Relaxed structures from a DFT study of Ga on Ru's site at the coherent twin boundary on (111) in Ru (Fm-3m)

They can include metastable forms and reference structures, such as a clean host or a free molecule. Learned potentials proposed many of the starting structures, and made any amorphous part.

A guest at one site (GaRu191), relaxed in r2SCAN:
192
Lattice="8.0305 -4.6364 0 0 9.2729 0 0 0 34.8831" pbc="T T T"
Ru 4.014 -2.316 0.037
Ru 6.695 -2.318 0.037
Ru 0 0 0.042
Ru 2.677 -0.001 0.036
Ru 5.354 0 0.042
Ru 1.338 2.319 0.036
Ru 4.016 2.319 0.036
Ru 6.689 2.318 0.037
Ru 0.001 4.634 0.037
Ru 2.677 4.637 0.042
Ru 5.352 4.634 0.037
Ru 1.34 6.957 0.037
Ru 5.354 -3.091 2.239
Ru 8.027 -3.091 2.225
Ru 4.017 -0.776 2.225
Ru 6.684 -0.768 2.221
Ru 2.677 1.545 2.227
Ru 5.357 1.546 2.225
Ru 1.337 3.867 2.225
Ru 4.017 3.867 2.225
Ru 6.7 3.868 2.221
Ru 0 6.182 2.239
Ru 2.677 6.172 2.221
Ru 1.337 8.497 2.225
Ru 5.359 -1.552 4.388
Ru 2.677 -1.534 4.423
Ru 1.346 0.777 4.394
Ru 4.007 0.777 4.394
Ru 6.701 0.771 4.388
Ru 0.01 3.085 4.423
Ru 2.677 3.082 4.394
Ru 5.343 3.085 4.423
Ru 8.025 3.084 4.388
Ru 1.336 5.417 4.388
Ru 4.018 5.417 4.388
Ru 6.684 5.407 4.388
Ru 6.698 -2.313 6.625
Ru 0.003 0.002 6.626
Ru 2.677 -0.041 6.56
Ru 5.35 0.002 6.626
Ru 8.029 -0.007 6.625
Ru 1.303 2.339 6.56
Ru 4.051 2.339 6.56
Ru 6.686 2.323 6.625
Ru 2.677 4.633 6.626
Ru 5.355 4.629 6.625
Ru 1.346 6.957 6.625
Ru 4.008 6.957 6.625
Ru 5.354 -3.091 8.762
Ru 8.027 -3.1 8.762
Ru 4.025 -0.771 8.762
Ru 6.693 -0.773 8.762
Ga 2.677 1.545 8.762
Ru 5.357 1.536 8.762
Ru 1.345 3.872 8.762
Ru 4.009 3.872 8.762
Ru 6.691 3.863 8.762
Ru 0 6.182 8.762
Ru 2.677 6.183 8.762
Ru 1.328 8.502 8.762
Ru 6.698 -2.313 10.898
Ru 0.003 0.002 10.897
Ru 5.35 0.002 10.897
Ru 8.029 -0.007 10.898
Ru 6.686 2.323 10.898
Ru 2.677 4.633 10.897
Ru 5.355 4.629 10.898
Ru 1.346 6.957 10.898
Ru 4.008 6.957 10.898
Ru 2.677 -0.041 10.963
Ru 1.303 2.339 10.963
Ru 4.051 2.339 10.963
Ru 5.359 -1.552 13.135
Ru 2.677 -1.534 13.1
Ru 1.346 0.777 13.129
Ru 4.007 0.777 13.129
Ru 6.701 0.771 13.135
Ru 0.01 3.085 13.1
Ru 2.677 3.082 13.129
Ru 5.343 3.085 13.1
Ru 8.025 3.084 13.135
Ru 1.336 5.417 13.135
Ru 4.018 5.417 13.135
Ru 6.684 5.407 13.135
Ru 5.354 -3.091 15.284
Ru 8.027 -3.091 15.299
Ru 4.017 -0.776 15.299
Ru 6.684 -0.768 15.302
Ru 2.677 1.545 15.296
Ru 5.357 1.546 15.299
Ru 1.337 3.867 15.299
Ru 4.017 3.867 15.299
Ru 6.7 3.868 15.302
Ru 0 6.182 15.284
Ru 2.677 6.172 15.302
Ru 1.337 8.497 15.299
Ru 4.014 -2.316 17.486
Ru 6.695 -2.318 17.486
Ru 0 0 17.482
Ru 2.677 -0.001 17.487
Ru 5.354 0 17.482
Ru 1.338 2.319 17.487
Ru 4.016 2.319 17.487
Ru 6.689 2.318 17.486
Ru 0.001 4.634 17.486
Ru 2.677 4.637 17.482
Ru 5.352 4.634 17.486
Ru 1.34 6.957 17.486
Ru 6.692 -3.863 19.677
Ru 2.677 -1.546 19.674
Ru 5.353 -1.546 19.677
Ru 1.338 0.773 19.673
Ru 4.015 0.773 19.673
Ru 6.692 0.773 19.677
Ru -0.001 3.091 19.674
Ru 2.677 3.091 19.673
Ru 5.354 3.091 19.674
Ru 1.338 5.409 19.677
Ru 4.016 5.409 19.677
Ru 0 7.727 19.677
Ru 5.354 -3.091 21.84
Ru 1.339 -0.772 21.841
Ru 4.015 -0.772 21.841
Ru 6.692 -0.772 21.841
Ru 0 1.546 21.841
Ru 2.677 1.545 21.848
Ru 5.353 1.546 21.841
Ru 1.338 3.863 21.841
Ru 4.015 3.863 21.841
Ru 6.693 3.864 21.841
Ru 0 6.182 21.84
Ru 2.677 6.181 21.841
Ru 4.016 -2.319 24.066
Ru 6.691 -2.319 24.066
Ru 0 0 24.066
Ru 2.677 0.001 24.065
Ru 5.354 0 24.066
Ru 1.339 2.318 24.065
Ru 4.014 2.318 24.065
Ru 6.693 2.318 24.066
Ru 0 4.637 24.066
Ru 2.677 4.637 24.066
Ru 5.354 4.637 24.066
Ru 1.338 6.954 24.066
Ru 6.693 -3.864 26.203
Ru 2.677 -1.546 26.203
Ru 5.354 -1.545 26.203
Ru 1.338 0.773 26.203
Ru 4.015 0.773 26.203
Ru 6.692 0.773 26.203
Ru 0 3.091 26.203
Ru 2.677 3.091 26.203
Ru 5.354 3.091 26.203
Ru 1.339 5.409 26.203
Ru 4.015 5.409 26.203
Ru 0 7.728 26.203
Ru 4.016 -2.319 28.34
Ru 6.691 -2.319 28.34
Ru 0 0 28.34
Ru 2.677 0.001 28.341
Ru 5.354 0 28.34
Ru 1.339 2.318 28.341
Ru 4.014 2.318 28.341
Ru 6.693 2.318 28.34
Ru 0 4.637 28.34
Ru 2.677 4.637 28.34
Ru 5.354 4.637 28.34
Ru 1.338 6.954 28.34
Ru 5.354 -3.091 30.566
Ru 1.339 -0.772 30.565
Ru 4.015 -0.772 30.565
Ru 6.692 -0.772 30.566
Ru 0 1.546 30.565
Ru 2.677 1.545 30.559
Ru 5.353 1.546 30.565
Ru 1.338 3.863 30.565
Ru 4.015 3.863 30.565
Ru 6.693 3.864 30.566
Ru 0 6.182 30.566
Ru 2.677 6.181 30.566
Ru 6.692 -3.863 32.729
Ru 2.677 -1.546 32.733
Ru 5.353 -1.546 32.729
Ru 1.338 0.773 32.733
Ru 4.015 0.773 32.733
Ru 6.692 0.773 32.729
Ru -0.001 3.091 32.733
Ru 2.677 3.091 32.733
Ru 5.354 3.091 32.733
Ru 1.338 5.409 32.729
Ru 4.016 5.409 32.729
Ru 0 7.727 32.729

A guest at one site (GaRu191), relaxed in r2SCAN:
192
Lattice="8.0305 -4.6364 0 0 9.2729 0 0 0 34.8831" pbc="T T T"
Ru 4.012 -2.316 0.034
Ru 6.692 -2.315 0.036
Ru 0 0 0.037
Ru 2.679 -0.001 0.036
Ru 5.354 0 0.049
Ru 1.339 2.321 0.036
Ru 4.019 2.32 0.034
Ru 6.69 2.317 0.036
Ru 0 4.632 0.034
Ru 2.677 4.636 0.049
Ru 5.351 4.635 0.036
Ru 1.341 6.953 0.036
Ru 5.359 -3.094 2.249
Ru 1.334 -0.77 2.227
Ru 4.021 -0.772 2.225
Ru 6.688 -0.769 2.225
Ru 0 1.541 2.227
Ru 2.672 1.543 2.249
Ru 5.352 1.54 2.225
Ru 1.342 3.868 2.225
Ru 4.01 3.865 2.225
Ru 6.696 3.866 2.227
Ru 0 6.188 2.249
Ru 2.679 6.177 2.225
Ru 6.668 -3.85 4.366
Ru 5.355 -1.555 4.397
Ru 2.667 -1.54 4.408
Ru 1.362 0.786 4.366
Ru 4.006 0.777 4.397
Ru 6.7 0.779 4.397
Ru 0 3.08 4.408
Ru 2.676 3.081 4.397
Ru 5.363 3.097 4.408
Ru 1.331 5.415 4.397
Ru 4.024 5.413 4.397
Ru 0 7.7 4.366
Ru 4.013 -2.317 6.63
Ru 6.675 -2.273 6.619
Ga 0 0 6.551
Ru 2.724 -0.008 6.619
Ru 5.354 0 6.632
Ru 4.018 2.32 6.63
Ru 6.662 2.281 6.619
Ru 1.355 2.363 6.619
Ru 0 4.634 6.63
Ru 2.677 4.636 6.632
Ru 5.306 4.629 6.619
Ru 1.369 6.918 6.619
Ru 5.359 -3.094 8.758
Ru 1.329 -0.767 8.779
Ru 4.016 -0.774 8.769
Ru 6.692 -0.772 8.769
Ru 0 1.534 8.779
Ru 2.671 1.542 8.758
Ru 5.353 1.545 8.769
Ru 1.338 3.865 8.769
Ru 4.014 3.863 8.769
Ru 6.702 3.869 8.779
Ru 0 6.188 8.758
Ru 2.678 6.182 8.769
Ru 4.015 -2.318 10.891
Ru 6.707 -2.306 10.908
Ru 0 0 10.902
Ru 2.68 -0.019 10.908
Ru 5.354 0 10.904
Ru 1.324 2.331 10.908
Ru 4.015 2.318 10.891
Ru 6.674 2.325 10.908
Ru 0 4.637 10.891
Ru 2.677 4.636 10.904
Ru 5.35 4.618 10.908
Ru 1.356 6.961 10.908
Ru 6.687 -3.861 13.132
Ru 2.674 -1.544 13.122
Ru 5.355 -1.55 13.127
Ru 1.344 0.776 13.132
Ru 4.011 0.773 13.127
Ru 6.695 0.776 13.127
Ru 0 3.088 13.122
Ru 2.675 3.087 13.127
Ru 5.357 3.093 13.122
Ru 1.336 5.413 13.127
Ru 4.02 5.41 13.127
Ru 0 7.721 13.132
Ru 5.353 -3.09 15.294
Ru 1.338 -0.773 15.292
Ru 4.015 -0.772 15.296
Ru 6.692 -0.773 15.296
Ru 0 1.545 15.292
Ru 2.678 1.546 15.294
Ru 5.355 1.545 15.296
Ru 1.339 3.863 15.296
Ru 4.016 3.864 15.296
Ru 6.692 3.864 15.292
Ru 0 6.181 15.294
Ru 2.676 6.182 15.296
Ru 4.016 -2.319 17.484
Ru 6.691 -2.318 17.483
Ru 0 0 17.483
Ru 2.678 0 17.483
Ru 5.354 0 17.483
Ru 1.339 2.319 17.483
Ru 4.015 2.318 17.484
Ru 6.692 2.317 17.483
Ru 0 4.637 17.484
Ru 2.677 4.636 17.483
Ru 5.353 4.637 17.483
Ru 1.338 6.954 17.483
Ru 6.693 -3.864 19.675
Ru 2.676 -1.545 19.675
Ru 5.354 -1.546 19.675
Ru 1.338 0.772 19.675
Ru 4.015 0.773 19.675
Ru 6.692 0.773 19.675
Ru 0 3.09 19.675
Ru 2.677 3.091 19.675
Ru 5.354 3.091 19.675
Ru 1.338 5.41 19.675
Ru 4.016 5.409 19.675
Ru 0 7.728 19.675
Ru 5.354 -3.091 21.84
Ru 1.339 -0.773 21.84
Ru 4.015 -0.773 21.84
Ru 6.692 -0.773 21.84
Ru 0 1.547 21.84
Ru 2.676 1.545 21.84
Ru 5.354 1.546 21.84
Ru 1.338 3.864 21.84
Ru 4.015 3.864 21.84
Ru 6.691 3.863 21.84
Ru 0 6.182 21.84
Ru 2.677 6.182 21.84
Ru 4.016 -2.319 24.066
Ru 6.692 -2.319 24.066
Ru 0 0 24.066
Ru 2.676 0.001 24.066
Ru 5.354 0 24.065
Ru 1.339 2.318 24.066
Ru 4.015 2.318 24.066
Ru 6.693 2.318 24.066
Ru 0 4.637 24.066
Ru 2.677 4.636 24.065
Ru 5.354 4.637 24.066
Ru 1.338 6.955 24.066
Ru 6.692 -3.864 26.203
Ru 2.677 -1.545 26.203
Ru 5.354 -1.545 26.203
Ru 1.338 0.773 26.203
Ru 4.016 0.773 26.203
Ru 6.692 0.772 26.203
Ru 0 3.091 26.203
Ru 2.677 3.091 26.203
Ru 5.354 3.091 26.203
Ru 1.339 5.409 26.203
Ru 4.015 5.409 26.203
Ru 0 7.727 26.203
Ru 4.015 -2.318 28.34
Ru 6.692 -2.319 28.339
Ru 0 0 28.338
Ru 2.677 0 28.339
Ru 5.354 0 28.341
Ru 1.339 2.318 28.339
Ru 4.015 2.318 28.34
Ru 6.693 2.318 28.339
Ru 0 4.637 28.34
Ru 2.677 4.636 28.341
Ru 5.354 4.637 28.339
Ru 1.338 6.955 28.339
Ru 5.352 -3.09 30.567
Ru 1.339 -0.773 30.566
Ru 4.015 -0.772 30.565
Ru 6.692 -0.773 30.565
Ru 0 1.546 30.566
Ru 2.678 1.546 30.567
Ru 5.354 1.545 30.565
Ru 1.339 3.864 30.565
Ru 4.015 3.864 30.565
Ru 6.692 3.864 30.566
Ru 0 6.18 30.567
Ru 2.677 6.182 30.565
Ru 6.692 -3.863 32.73
Ru 2.675 -1.545 32.734
Ru 5.354 -1.547 32.73
Ru 1.339 0.773 32.73
Ru 4.013 0.773 32.73
Ru 6.694 0.774 32.73
Ru 0 3.089 32.734
Ru 2.676 3.089 32.73
Ru 5.355 3.092 32.734
Ru 1.337 5.411 32.73
Ru 4.017 5.41 32.73
Ru 0 7.727 32.73

A guest at one site (GaRu191), relaxed in r2SCAN:
192
Lattice="8.0305 -4.6364 0 0 9.2729 0 0 0 34.8831" pbc="T T T"
Ru 0.005 0.003 0.037
Ru 2.672 0.003 0.037
Ru 5.363 0 0.032
Ru 8.026 0.008 0.032
Ru 1.338 2.312 0.037
Ru 6.688 2.31 0.032
Ru 2.682 4.644 0.032
Ru 5.345 4.637 0.032
Ru 4.02 6.947 0.032
Ru 6.7 -2.323 0.061
Ru 4.007 2.314 0.061
Ru 1.338 6.964 0.061
Ru 5.361 -3.085 2.228
Ru 8.008 -3.078 2.191
Ru 4.003 -0.766 2.246
Ru 6.691 -0.782 2.228
Ru 2.7 1.559 2.191
Ru 5.347 1.551 2.228
Ru 1.338 3.85 2.246
Ru 4.017 3.855 2.228
Ru 6.704 3.871 2.246
Ru 0.008 6.185 2.228
Ru 2.669 6.185 2.228
Ru 1.338 8.474 2.191
Ru 5.354 -1.546 4.399
Ru 8.008 -1.51 4.401
Ga 1.338 0.773 4.414
Ru 4.057 0.775 4.401
Ru 6.692 0.773 4.392
Ru 2.699 3.126 4.401
Ru 5.353 3.091 4.399
Ru 8.011 3.054 4.401
Ru 1.338 5.41 4.399
Ru 4.015 5.409 4.392
Ru 6.651 5.411 4.401
Ru 2.696 7.69 4.401
Ru 4.014 -2.301 6.628
Ru 6.702 -2.324 6.621
Ru 5.338 -0.008 6.628
Ru 4.006 2.313 6.621
Ru 6.693 2.336 6.628
Ru 0.015 4.627 6.628
Ru 2.662 4.627 6.628
Ru 5.37 4.629 6.628
Ru 1.338 6.966 6.621
Ru 2.707 -0.017 6.655
Ru 1.338 2.353 6.655
Ru 8 4.619 6.655
Ru 5.353 -3.089 8.766
Ru 8.029 -3.09 8.766
Ru 4.013 -0.771 8.755
Ru 6.69 -0.773 8.766
Ru 2.678 1.546 8.766
Ru 5.355 1.547 8.766
Ru 1.338 3.861 8.755
Ru 4.017 3.864 8.766
Ru 6.694 3.865 8.755
Ru 0.001 6.18 8.766
Ru 2.676 6.18 8.766
Ru 1.338 8.499 8.766
Ru 6.693 -2.319 10.894
Ru 0.003 0.002 10.909
Ru 2.674 0.002 10.909
Ru 5.354 0.005 10.901
Ru 8.027 -0.002 10.901
Ru 1.338 2.315 10.909
Ru 4.014 2.318 10.894
Ru 6.696 2.316 10.901
Ru 2.681 4.634 10.901
Ru 5.354 4.641 10.901
Ru 1.338 6.956 10.894
Ru 4.011 6.952 10.901
Ru 2.679 -1.545 13.128
Ru 5.352 -1.544 13.128
Ru 1.338 0.773 13.125
Ru 4.016 0.771 13.128
Ru 6.692 0.773 13.124
Ru 0.001 3.093 13.128
Ru 2.676 3.093 13.128
Ru 5.356 3.092 13.128
Ru 8.029 3.091 13.128
Ru 1.338 5.407 13.128
Ru 4.015 5.409 13.124
Ru 6.691 5.407 13.128
Ru 5.354 -3.091 15.293
Ru 8.029 -3.09 15.294
Ru 4.015 -0.773 15.29
Ru 6.692 -0.773 15.293
Ru 2.678 1.546 15.294
Ru 5.353 1.546 15.293
Ru 1.338 3.864 15.29
Ru 4.015 3.863 15.293
Ru 6.692 3.864 15.29
Ru 0 6.182 15.293
Ru 2.676 6.182 15.293
Ru 1.338 8.499 15.294
Ru 4.015 -2.319 17.483
Ru 6.692 -2.318 17.483
Ru 0.001 0 17.483
Ru 2.676 0 17.483
Ru 5.354 0.001 17.483
Ru 1.338 2.318 17.483
Ru 4.015 2.318 17.483
Ru 6.693 2.318 17.483
Ru -0.001 4.636 17.483
Ru 2.677 4.636 17.483
Ru 5.354 4.637 17.483
Ru 1.338 6.954 17.483
Ru 6.692 -3.864 19.674
Ru 2.677 -1.546 19.674
Ru 5.354 -1.545 19.674
Ru 1.338 0.773 19.674
Ru 4.016 0.772 19.674
Ru 6.692 0.773 19.674
Ru 0 3.091 19.674
Ru 2.677 3.091 19.674
Ru 5.354 3.091 19.674
Ru 1.338 5.409 19.674
Ru 4.015 5.409 19.674
Ru -0.001 7.727 19.674
Ru 5.354 -3.091 21.84
Ru 1.338 -0.773 21.839
Ru 4.015 -0.773 21.839
Ru 6.692 -0.773 21.84
Ru 0 1.545 21.839
Ru 2.677 1.545 21.839
Ru 5.353 1.546 21.84
Ru 1.338 3.864 21.839
Ru 4.015 3.863 21.84
Ru 6.692 3.864 21.839
Ru 0 6.182 21.84
Ru 2.676 6.182 21.84
Ru 4.015 -2.318 24.065
Ru 6.692 -2.318 24.065
Ru 0 0 24.065
Ru 2.677 0 24.065
Ru 5.353 0 24.065
Ru 1.338 2.318 24.065
Ru 4.016 2.318 24.065
Ru 6.692 2.318 24.065
Ru 0 4.636 24.065
Ru 2.677 4.636 24.065
Ru 5.354 4.637 24.065
Ru 1.338 6.954 24.065
Ru 6.692 -3.863 26.202
Ru 2.676 -1.546 26.202
Ru 5.354 -1.546 26.202
Ru 1.338 0.773 26.2
Ru 4.015 0.773 26.202
Ru 6.692 0.773 26.202
Ru 0 3.091 26.202
Ru 2.677 3.091 26.202
Ru 5.353 3.091 26.202
Ru 1.338 5.41 26.202
Ru 4.015 5.409 26.202
Ru 0 7.727 26.202
Ru 4.015 -2.318 28.338
Ru 6.691 -2.317 28.341
Ru 2.678 -0.001 28.34
Ru 5.353 0 28.338
Ru 1.338 2.32 28.34
Ru 4.017 2.319 28.341
Ru 6.692 2.318 28.338
Ru 0 4.636 28.338
Ru 2.677 4.636 28.338
Ru 5.354 4.636 28.338
Ru 8.029 4.636 28.34
Ru 1.338 6.953 28.341
Ru 5.355 -3.091 30.564
Ru 1.338 -0.772 30.562
Ru 4.014 -0.772 30.568
Ru 6.693 -0.774 30.564
Ru 0 1.545 30.562
Ru 2.677 1.545 30.562
Ru 5.352 1.546 30.564
Ru 1.338 3.862 30.568
Ru 4.015 3.862 30.564
Ru 6.693 3.864 30.568
Ru 0.001 6.183 30.564
Ru 2.676 6.183 30.564
Ru 2.679 -1.547 32.728
Ru 5.348 -1.542 32.725
Ru 1.338 0.773 32.729
Ru 4.017 0.771 32.728
Ru 6.692 0.773 32.742
Ru 0 3.094 32.728
Ru 2.677 3.094 32.728
Ru 5.359 3.094 32.725
Ru 8.028 3.09 32.728
Ru 1.338 5.403 32.725
Ru 4.015 5.409 32.742
Ru 6.69 5.408 32.728

A guest at one site (GaRu191), relaxed in r2SCAN:
192
Lattice="8.0305 -4.6364 0 0 9.2729 0 0 0 34.8831" pbc="T T T"
Ru 4.008 -2.313 0.038
Ru 6.7 -2.315 0.038
Ru 0.01 0.006 0.048
Ru 2.677 -0.027 0.005
Ru 5.344 0.006 0.048
Ru 1.315 2.332 0.005
Ru 4.039 2.332 0.005
Ru 6.684 2.322 0.038
Ru 0.001 4.627 0.038
Ru 2.677 4.625 0.048
Ru 5.353 4.627 0.038
Ru 1.346 6.96 0.038
Ru 5.354 -3.091 2.231
Ru 7.989 -3.091 2.232
Ru 4.036 -0.808 2.232
Ru 6.692 -0.772 2.233
Ga 2.677 1.545 2.225
Ru 5.395 1.545 2.232
Ru 1.318 3.9 2.232
Ru 4.036 3.9 2.232
Ru 6.693 3.864 2.233
Ru 0 6.182 2.231
Ru 2.677 6.181 2.233
Ru 1.318 8.464 2.232
Ru 6.7 -3.868 4.402
Ru 2.677 -1.535 4.386
Ru 5.354 -1.536 4.402
Ru 1.317 0.761 4.44
Ru 4.036 0.761 4.44
Ru 6.684 0.768 4.402
Ru 0.009 3.086 4.386
Ru 2.677 3.115 4.44
Ru 5.345 3.086 4.386
Ru 1.346 5.405 4.402
Ru 4.007 5.405 4.402
Ru 0 7.737 4.402
Ru 6.682 -2.32 6.632
Ru 0.01 0.006 6.6
Ru 2.677 0.007 6.628
Ru 5.344 0.006 6.6
Ru 8.028 0.01 6.632
Ru 1.344 2.315 6.628
Ru 4.01 2.315 6.628
Ru 6.702 2.316 6.632
Ru 2.677 4.625 6.6
Ru 5.357 4.646 6.632
Ru 1.332 6.947 6.632
Ru 4.022 6.947 6.632
Ru 5.354 -3.091 8.757
Ru 4.017 -0.773 8.765
Ru 6.693 -0.773 8.767
Ru -0.001 1.544 8.765
Ru 2.677 1.545 8.766
Ru 5.355 1.544 8.765
Ru 1.34 3.865 8.765
Ru 4.014 3.865 8.765
Ru 6.691 3.863 8.767
Ru 0 6.182 8.757
Ru 2.677 6.183 8.767
Ru 1.336 8.5 8.765
Ru 4.012 -2.315 10.905
Ru 6.697 -2.317 10.905
Ru 2.677 -0.004 10.901
Ru 5.355 -0.001 10.896
Ru 1.335 2.32 10.901
Ru 4.019 2.32 10.901
Ru 6.688 2.319 10.905
Ru 0.001 4.632 10.905
Ru 2.677 4.638 10.896
Ru 5.352 4.632 10.905
Ru 8.029 4.635 10.896
Ru 1.342 6.958 10.905
Ru 6.691 -3.863 13.127
Ru 2.677 -1.545 13.124
Ru 5.353 -1.547 13.127
Ru 1.34 0.774 13.127
Ru 4.014 0.774 13.127
Ru 6.693 0.774 13.127
Ru 0.001 3.091 13.124
Ru 2.677 3.089 13.127
Ru 5.353 3.091 13.124
Ru 1.337 5.41 13.127
Ru 4.017 5.41 13.127
Ru 0 7.726 13.127
Ru 5.354 -3.091 15.291
Ru 1.338 -0.772 15.293
Ru 4.016 -0.772 15.293
Ru 6.692 -0.773 15.293
Ru 0 1.545 15.293
Ru 2.677 1.545 15.289
Ru 5.354 1.545 15.293
Ru 1.339 3.864 15.293
Ru 4.015 3.864 15.293
Ru 6.692 3.864 15.293
Ru 0 6.182 15.291
Ru 2.677 6.182 15.293
Ru 4.015 -2.318 17.483
Ru 6.692 -2.318 17.483
Ru 0 0 17.482
Ru 2.677 0 17.483
Ru 5.354 0 17.482
Ru 1.339 2.318 17.483
Ru 4.015 2.318 17.483
Ru 6.692 2.318 17.483
Ru 0 4.636 17.483
Ru 2.677 4.637 17.482
Ru 5.354 4.636 17.483
Ru 1.338 6.955 17.483
Ru 6.692 -3.864 19.673
Ru 2.677 -1.546 19.674
Ru 5.354 -1.545 19.673
Ru 1.338 0.773 19.673
Ru 4.015 0.773 19.673
Ru 6.692 0.773 19.673
Ru 0 3.091 19.674
Ru 2.677 3.091 19.673
Ru 5.354 3.091 19.674
Ru 1.339 5.409 19.673
Ru 4.015 5.409 19.673
Ru 0 7.728 19.673
Ru 5.354 -3.091 21.84
Ru 1.339 -0.773 21.839
Ru 4.015 -0.773 21.839
Ru 6.692 -0.773 21.839
Ru 0 1.546 21.839
Ru 2.677 1.545 21.84
Ru 5.354 1.546 21.839
Ru 1.338 3.863 21.839
Ru 4.016 3.863 21.839
Ru 6.692 3.864 21.839
Ru 0 6.182 21.84
Ru 2.677 6.182 21.839
Ru 4.016 -2.319 24.064
Ru 6.691 -2.319 24.064
Ru 0.001 0 24.065
Ru 2.677 0.001 24.064
Ru 5.353 0 24.065
Ru 1.339 2.318 24.064
Ru 4.015 2.318 24.064
Ru 6.693 2.318 24.064
Ru 0 4.637 24.064
Ru 2.677 4.636 24.065
Ru 5.354 4.637 24.064
Ru 1.338 6.954 24.064
Ru 6.693 -3.864 26.201
Ru 2.677 -1.546 26.203
Ru 5.353 -1.545 26.201
Ru 1.338 0.773 26.203
Ru 4.015 0.773 26.203
Ru 6.692 0.773 26.201
Ru -0.001 3.091 26.203
Ru 2.677 3.091 26.203
Ru 5.354 3.091 26.203
Ru 1.339 5.409 26.201
Ru 4.015 5.409 26.201
Ru 0 7.728 26.201
Ru 4.013 -2.316 28.338
Ru 6.695 -2.317 28.338
Ru 0.001 0 28.344
Ru 2.677 -0.002 28.338
Ru 5.353 0 28.344
Ru 1.337 2.319 28.338
Ru 4.017 2.319 28.338
Ru 6.689 2.319 28.338
Ru 0.001 4.634 28.338
Ru 2.677 4.636 28.344
Ru 5.353 4.634 28.338
Ru 1.341 6.957 28.338
Ru 5.354 -3.091 30.574
Ru 8.028 -3.092 30.561
Ru 4.017 -0.774 30.561
Ru 6.688 -0.77 30.56
Ru 2.677 1.545 30.563
Ru 5.356 1.544 30.561
Ru 1.338 3.866 30.561
Ru 4.015 3.866 30.561
Ru 6.696 3.866 30.56
Ru 0 6.182 30.574
Ru 2.677 6.177 30.56
Ru 1.336 8.499 30.561
Ru 5.357 -1.552 32.726
Ru 1.343 0.776 32.729
Ru 4.01 0.776 32.729
Ru 6.699 0.773 32.726
Ru 2.677 3.085 32.729
Ru 8.028 3.085 32.726
Ru 1.334 5.415 32.726
Ru 4.019 5.415 32.726
Ru 6.685 5.41 32.726
Ru 2.677 -1.535 32.753
Ru 0.009 3.085 32.753
Ru 5.344 3.085 32.753
